Relaxed point defects in Sb4Se3S3 (Pmc21)

Each is one defect in a periodic cell, named by the atoms that it adds and removes. Nearby atoms may have rearranged, and its site needn't be the most stable one. Unless it was free, the lattice is the bulk crystal's, which may come from another functional.

Fe in place of one Sb atom (FeS18Sb23Se18, charge -1, atomic moments summing to 3.7 μB), loosely relaxed in r2SCAN+rVV10:
60
Lattice="0 11.4071 0 0 0 11.6107 11.7391 0 0" pbc="T T T"
Se 0.254 6.501 0.129
Se 3.898 7.096 0.311
Se 7.857 7.124 0.33
S 1.917 2.628 0.787
S 9.778 2.275 1.033
S 5.87 2.205 1.074
Sb 5.756 8.959 1.315
Sb 1.957 9.135 1.372
Sb 9.768 9.188 1.406
Se 3.822 10.889 2.054
Se 7.852 10.869 2.138
Se 0.046 11.009 2.105
S 1.98 5.113 3.098
S 5.883 5.102 3.051
S 9.804 5.084 3.069
Sb 7.854 3.339 3.712
Sb 0.023 3.376 3.693
Sb 3.936 3.388 3.699
S 0.035 7.863 4.036
S 3.951 7.874 4.031
S 7.871 7.868 3.997
Se 1.98 1.409 4.768
Se 5.878 1.4 4.764
Se 9.788 1.432 4.755
Sb 5.906 6.595 5.096
Sb 9.804 6.609 5.106
Sb 1.993 6.594 5.152
Sb 3.902 10.386 5.699
Sb 7.816 10.371 5.736
Sb 11.715 10.355 5.707
Se 0.011 4.347 6.112
Se 7.836 4.344 6.103
Se 3.925 4.352 6.112
S 1.923 9.189 6.831
S 5.843 9.164 6.834
S 9.759 9.154 6.856
Sb 1.957 2.374 7.187
Sb 5.894 2.375 7.199
Sb 9.81 2.398 7.192
Se 3.915 0.547 7.905
Se 7.84 0.537 7.909
Se 11.737 0.546 7.89
S 2.081 6.216 8.811
S 9.715 6.259 8.804
S 5.878 6.343 8.877
Sb 0.135 7.765 9.467
Sb 3.852 8.009 9.48
Sb 7.852 8.14 9.553
S 11.563 3.444 9.748
S 7.689 3.437 9.775
S 3.914 3.548 9.881
Se 1.877 9.927 10.522
Fe 1.735 4.537 10.605
Se 5.872 10.044 10.568
Se 9.853 10.023 10.578
Sb 5.882 4.794 10.866
Sb 9.772 4.794 10.853
Sb 3.889 1.321 11.39
Sb 7.817 1.005 11.518
Sb 11.702 1.154 11.49

Fe in place of one Sb atom (FeS18Sb23Se18, charge +1, atomic moments summing to 3.6 μB), loosely relaxed in r2SCAN+rVV10:
60
Lattice="0 11.4071 0 0 0 11.6107 11.7391 0 0" pbc="T T T"
Se 0.003 7.009 0.283
Se 3.934 7.028 0.274
Se 7.817 7.026 0.275
S 2.03 2.247 1.029
S 9.804 2.239 1.046
S 5.912 2.252 0.984
Sb 1.981 9.023 1.341
Sb 5.888 9 1.341
Sb 9.805 9.017 1.343
Se 0.015 10.843 2.138
Se 7.839 10.842 2.104
Se 3.922 10.851 2.086
S 5.843 5.074 2.973
S 1.625 4.844 3.227
S 10.124 4.857 3.238
Sb 3.808 3.341 3.657
Sb 7.887 3.34 3.66
S 3.826 7.807 3.931
S 7.904 7.779 3.955
S 0.004 7.879 4.002
Fe 11.728 3.556 4.227
Se 1.669 1.73 4.635
Se 10.015 1.733 4.624
Se 5.89 1.413 4.662
Sb 5.868 6.497 4.991
Sb 1.918 6.615 5.121
Sb 9.823 6.601 5.13
Sb 3.878 10.324 5.596
Sb 7.829 10.355 5.632
Sb 11.71 10.317 5.7
Se 3.924 4.36 6.061
Se 7.79 4.383 6.055
Se 11.728 4.536 6.395
S 5.84 9.223 6.727
S 1.911 9.135 6.805
S 9.761 9.13 6.825
Sb 5.857 2.383 7.088
Sb 1.925 2.464 7.172
Sb 9.795 2.464 7.173
Se 3.856 0.558 7.74
Se 7.875 0.569 7.779
Se 11.723 0.597 7.85
S 1.965 6.308 8.843
S 5.873 6.326 8.761
S 9.772 6.305 8.846
Sb 3.897 8.046 9.492
Sb 7.829 8.035 9.489
Sb 11.734 8.023 9.503
S 3.873 3.499 9.727
S 7.827 3.492 9.734
S 11.72 3.482 9.853
Se 1.962 9.995 10.532
Se 5.879 9.985 10.543
Se 9.798 9.999 10.54
Sb 5.859 4.786 10.769
Sb 1.957 4.774 10.872
Sb 9.757 4.775 10.877
Sb 3.942 1.021 11.513
Sb 7.868 1.01 11.532
Sb 0.029 1.024 11.572

Fe in place of one Sb atom (FeS18Sb23Se18, charge +3, atomic moments summing to 2.1 μB), loosely relaxed in r2SCAN+rVV10:
60
Lattice="0 11.4071 0 0 0 11.6107 11.7391 0 0" pbc="T T T"
Se 0.025 7.064 0.33
Se 3.928 7.07 0.318
Se 7.849 7.09 0.327
S 2.01 2.305 0.96
S 5.88 2.284 1.039
S 9.855 2.285 1.054
Sb 1.979 9.102 1.271
Sb 5.886 9.068 1.315
Sb 9.809 9.053 1.319
Se 0.034 10.9 2.077
Se 3.925 10.904 2.067
Se 7.845 10.862 2.164
S 1.951 5.078 3.092
S 5.715 5.061 3.157
S 9.861 5.056 3.197
Sb 11.697 3.337 3.649
Sb 3.865 3.363 3.625
Sb 7.787 3.254 3.763
S 0.016 7.881 4.03
S 3.884 7.919 4.015
S 7.816 7.722 4.089
Se 1.93 1.213 4.611
Se 9.734 1.421 4.749
Se 5.887 1.355 4.759
Sb 1.95 6.663 5.124
Sb 5.84 6.584 5.186
Sb 9.774 6.608 5.219
Sb 3.86 10.285 5.629
Sb 11.734 10.271 5.658
Sb 7.799 10.508 5.782
Se 7.755 4.348 6.133
Se 3.622 3.945 6.21
Se 0.269 3.987 6.2
Fe 1.923 2.211 6.624
S 1.922 9.123 6.828
S 5.787 9.244 6.849
S 9.824 9.183 6.865
Sb 5.777 2.366 7.166
Sb 9.817 2.395 7.18
Se 0.273 0.812 7.68
Se 3.539 0.793 7.67
Se 7.844 0.546 7.958
S 1.981 6.338 8.815
S 5.899 6.341 8.847
S 9.806 6.336 8.862
Sb 0.005 8.045 9.505
Sb 3.921 8.055 9.504
Sb 7.837 8.078 9.513
S 7.837 3.534 9.803
S 11.727 3.55 9.768
S 3.939 3.559 9.751
Se 1.986 10.079 10.489
Se 5.903 10.064 10.534
Se 9.803 10.053 10.535
Sb 1.979 4.803 10.843
Sb 5.882 4.793 10.864
Sb 9.806 4.786 10.881
Sb 0.034 1.091 11.476
Sb 3.95 1.076 11.461
Sb 7.855 1.041 11.588

Fe in place of one Sb atom (FeS18Sb23Se18, charge -3, atomic moments summing to 2.3 μB), loosely relaxed in r2SCAN+rVV10:
60
Lattice="0 11.4071 0 0 0 11.6107 11.7391 0 0" pbc="T T T"
Sb 7.828 0.988 0.041
Se 7.835 7.153 0.321
S 1.988 2.585 0.44
Se 0.075 7.079 0.364
Se 3.867 7.068 0.355
S 5.92 2.287 1.07
S 9.761 2.306 1.07
Sb 1.961 9.164 1.342
Sb 5.819 8.958 1.35
Sb 9.892 9.01 1.367
Se 7.84 10.818 2.139
Se 3.941 10.938 2.12
Se 11.73 10.963 2.086
S 5.918 5.167 3.04
S 1.941 5.022 3.075
S 9.736 5.163 3.056
Sb 3.806 3.186 3.748
Sb 7.81 3.522 3.651
Sb 0.058 3.224 3.765
S 0.038 7.884 3.991
S 3.899 7.873 3.974
S 7.845 7.952 4.065
Se 1.939 1.39 4.508
Se 5.852 1.375 4.755
Se 9.771 1.389 4.792
Sb 1.965 6.586 5.058
Sb 5.873 6.615 5.069
Sb 9.798 6.606 5.091
Sb 11.706 10.436 5.748
Sb 3.859 10.46 5.748
Sb 7.783 10.437 5.767
Se 3.914 4.33 6.101
Se 7.819 4.43 6.097
Se 11.714 4.358 6.12
S 1.912 9.203 6.847
S 5.786 9.221 6.851
S 9.766 9.222 6.858
Sb 5.817 2.409 7.178
Sb 9.784 2.395 7.212
Sb 1.921 2.566 7.546
Se 3.877 0.601 7.928
Se 11.738 0.593 7.938
Se 7.808 0.558 7.97
S 1.969 6.074 8.944
S 5.838 6.346 8.875
S 9.826 6.309 8.901
Sb 0.082 7.799 9.495
Sb 3.822 7.83 9.49
Sb 7.846 8.236 9.579
S 4.28 3.365 9.672
S 11.464 3.394 9.793
S 7.829 3.614 9.809
Fe 2.05 3.803 9.865
Se 5.867 10.022 10.568
Se 9.812 9.997 10.565
Se 1.988 10.162 10.576
Sb 5.879 4.782 10.916
Sb 9.751 4.754 10.976
Sb 11.712 1.146 11.413
Sb 3.977 1.006 11.478

Fe in place of one Sb atom (FeS18Sb23Se18, charge -2, atomic moments summing to 3.1 μB), loosely relaxed in r2SCAN+rVV10:
60
Lattice="0 11.4071 0 0 0 11.6107 11.7391 0 0" pbc="T T T"
Sb 7.851 0.995 0.025
Se 7.832 7.154 0.333
Se 0.058 7.101 0.367
Se 3.88 7.089 0.375
S 1.999 2.546 0.486
S 9.791 2.311 1.035
S 5.933 2.3 1.06
Sb 1.975 9.14 1.349
Sb 5.837 8.993 1.368
Sb 9.873 9.002 1.37
Se 7.848 10.849 2.141
Se 0.006 10.971 2.105
Se 3.933 10.953 2.139
S 1.942 5.043 3.067
S 5.895 5.128 3.054
S 9.756 5.127 3.062
Sb 3.841 3.246 3.729
Sb 0.034 3.266 3.735
Sb 7.815 3.453 3.666
S 0.031 7.886 3.991
S 3.911 7.877 3.98
S 7.844 7.929 4.035
Se 1.946 1.43 4.652
Se 5.858 1.388 4.748
Se 9.77 1.403 4.777
Sb 1.967 6.596 5.062
Sb 5.882 6.614 5.068
Sb 9.791 6.608 5.084
Sb 3.863 10.433 5.732
Sb 11.708 10.414 5.739
Sb 7.786 10.444 5.763
Se 3.914 4.339 6.103
Se 7.82 4.405 6.098
Se 11.715 4.355 6.114
S 1.91 9.19 6.839
S 5.792 9.217 6.846
S 9.757 9.214 6.855
Sb 5.838 2.409 7.172
Sb 9.781 2.408 7.196
Sb 1.935 2.503 7.375
Se 0.008 0.593 7.919
Se 3.869 0.6 7.912
Se 7.808 0.56 7.958
S 5.839 6.348 8.886
S 9.806 6.336 8.883
S 1.946 6.104 8.974
Sb 0.054 7.843 9.505
Sb 3.832 7.845 9.513
Sb 7.83 8.192 9.57
S 4.23 3.373 9.668
S 11.468 3.393 9.751
S 7.811 3.609 9.791
Fe 1.987 3.889 9.96
Se 5.864 10.026 10.577
Se 9.809 10.009 10.577
Se 1.985 10.16 10.586
Sb 9.759 4.739 10.933
Sb 5.858 4.752 10.922
Sb 0.002 1.038 11.448
Sb 3.996 0.993 11.497

Fe in place of one Sb atom (FeS18Sb23Se18, atomic moments summing to 4.4 μB), relaxed in r2SCAN+rVV10:
60
Lattice="0 11.4071 0 0 0 11.6107 11.7391 0 0" pbc="T T T"
Se 0.003 7.017 0.285
Se 3.931 7.045 0.278
Se 7.825 7.04 0.278
S 2.026 2.238 1.027
S 5.911 2.24 0.986
S 9.809 2.236 1.041
Sb 5.89 9 1.347
Sb 1.98 9.017 1.353
Sb 9.805 9.014 1.355
Se 0.014 10.847 2.142
Se 3.924 10.849 2.09
Se 7.84 10.844 2.108
S 5.861 5.057 2.967
S 1.718 4.882 3.145
S 10.009 4.899 3.15
Sb 7.921 3.323 3.647
Sb 3.789 3.319 3.65
S 3.851 7.828 3.906
S 7.884 7.822 3.934
S 0.005 7.87 3.965
Fe 11.724 3.578 4.192
Se 5.87 1.368 4.716
Se 1.75 1.63 4.671
Se 9.961 1.641 4.669
Sb 5.864 6.526 4.952
Sb 1.935 6.59 5.048
Sb 9.806 6.585 5.058
Sb 3.884 10.393 5.65
Sb 11.709 10.346 5.737
Sb 7.811 10.404 5.67
Se 3.92 4.351 6.046
Se 7.794 4.36 6.041
Se 11.726 4.525 6.353
S 5.835 9.219 6.738
S 1.912 9.142 6.809
S 9.753 9.144 6.826
Sb 5.853 2.385 7.107
Sb 1.928 2.453 7.154
Sb 9.781 2.458 7.158
Se 3.859 0.563 7.808
Se 7.86 0.577 7.826
Se 11.725 0.596 7.874
S 1.969 6.307 8.844
S 5.872 6.32 8.78
S 9.772 6.306 8.846
Sb 0.001 8.024 9.495
Sb 3.901 8.043 9.486
Sb 7.83 8.033 9.483
S 3.883 3.513 9.748
S 7.82 3.508 9.75
S 11.724 3.498 9.859
Se 1.961 9.994 10.542
Se 5.881 9.993 10.545
Se 9.8 9.997 10.547
Sb 5.859 4.783 10.8
Sb 1.955 4.782 10.885
Sb 9.76 4.782 10.885
Sb 3.943 1.01 11.515
Sb 7.868 1.001 11.534
Sb 0.031 1.009 11.569

Fe in place of one Sb atom (FeS18Sb23Se18, charge +2, atomic moments summing to 2.8 μB), loosely relaxed in r2SCAN+rVV10:
60
Lattice="0 11.4071 0 0 0 11.6107 11.7391 0 0" pbc="T T T"
Se 0.339 6.41 0.158
Se 7.767 7.095 0.327
Se 3.897 7.149 0.41
S 1.775 2.638 0.672
S 5.819 2.125 0.908
S 9.723 2.362 1.036
Sb 5.861 8.895 1.431
Sb 1.902 9.175 1.466
Sb 9.865 9.204 1.524
Se 7.919 10.859 1.949
Se 3.814 10.915 2.136
Se 11.734 11.071 2.091
S 2.003 5.124 3.024
S 5.894 5.105 2.981
S 9.823 5.106 3.032
Sb 3.961 3.368 3.633
Sb 7.893 3.336 3.696
Sb 0.047 3.401 3.658
S 0.061 7.901 4.015
S 3.961 7.946 3.995
S 7.88 7.913 3.978
Se 1.996 1.41 4.728
Se 5.903 1.427 4.722
Se 9.814 1.436 4.709
Sb 5.911 6.592 5.02
Sb 2.016 6.593 5.057
Sb 9.82 6.607 5.06
Sb 0.032 10.332 5.762
Sb 3.917 10.345 5.813
Sb 7.831 10.366 5.754
Se 3.951 4.366 6.019
Se 0.03 4.383 6.07
Se 7.844 4.394 6.069
S 5.868 9.138 6.893
S 1.954 9.154 6.923
S 9.769 9.151 6.874
Sb 1.977 2.39 7.12
Sb 5.925 2.406 7.132
Sb 9.824 2.407 7.129
Se 0.023 0.592 7.885
Se 7.854 0.583 7.904
Se 3.944 0.611 7.954
S 9.638 6.279 8.883
S 5.855 6.374 8.938
S 2.483 5.563 9.031
Sb 7.854 8.01 9.457
Sb 11.638 7.78 9.604
Sb 3.933 8.152 9.63
S 11.413 3.485 9.723
S 3.537 3.974 9.731
S 7.652 3.587 9.868
Se 10.017 9.689 10.511
Se 1.895 10.042 10.612
Se 5.769 10.063 10.617
Fe 1.542 4.404 10.763
Sb 9.697 4.703 11.03
Sb 5.849 5.054 11.074
Sb 3.94 0.679 11.408
Sb 11.654 1.238 11.391
Sb 7.815 1.276 11.36
